Relaxed surfaces of Ag3Sb2Cs3 (R-3m)

Miller indices refer to the conventional cell with roughly a = 6.7 Å, c = 22.7 Å. A slab's termination, or an adsorbate's site, needn't be the most stable one. Unless it was free, the lattice is the bulk crystal's, which may come from another functional.

A (0001) slab (12 Ag, 12 Cs and 8 Sb atoms), relaxed in r2SCAN+rVV10:
32
Lattice="6.6033 0 0 0 11.4373 0 0 0 31.7229" pbc="T T F"
Cs 0 11.409 8.974
Cs 3.302 2.165 9.847
Cs 0 7.407 9.822
Sb 3.302 9.624 10.044
Sb 0 3.731 10.16
Ag 3.302 7.739 12.01
Ag 1.625 4.735 12.067
Ag 4.978 4.735 12.067
Ag 1.756 10.454 12.114
Ag 4.848 10.454 12.114
Ag 0 1.931 12.155
Sb 3.302 5.787 13.892
Cs 3.302 1.919 13.974
Cs 0 7.616 13.995
Sb 0 11.374 13.959
Cs 0 3.829 15.834
Cs 3.302 9.515 15.889
Cs 3.302 5.728 17.727
Cs 0 11.424 17.749
Sb 3.302 1.97 17.764
Sb 0 7.556 17.83
Ag 1.546 2.889 19.608
Ag 5.057 2.889 19.608
Ag 3.302 11.412 19.568
Ag 0 5.605 19.713
Ag 1.677 8.609 19.656
Ag 4.927 8.609 19.656
Sb 3.302 9.613 21.563
Sb 0 3.719 21.679
Cs 3.302 5.936 21.901
Cs 0 11.178 21.876
Cs 3.302 1.934 22.749

A (0001) slab (6 Ag, 6 Cs and 4 Sb atoms), relaxed in r2SCAN+rVV10 with the first 8 atoms held:
16
Lattice="6.6033 0 0 -3.3017 5.7186 0 0 0 29.8658" pbc="T T F"
Ag 0 1.906 12.026
Ag -1.651 4.766 12.026
Ag 1.651 4.766 12.026
Sb 0 0 13.937
Cs 3.302 1.906 14.004
Cs 0 3.812 15.861
Cs 0 0 17.719
Sb 3.302 1.906 17.786
Cs 0 0 8.675
Cs 3.302 1.906 10.125
Sb 0 3.812 10.059
Ag -1.543 2.922 19.558
Ag 1.543 2.922 19.558
Ag 0 5.594 19.558
Sb 0 3.812 21.557
Cs 0 0 22.111
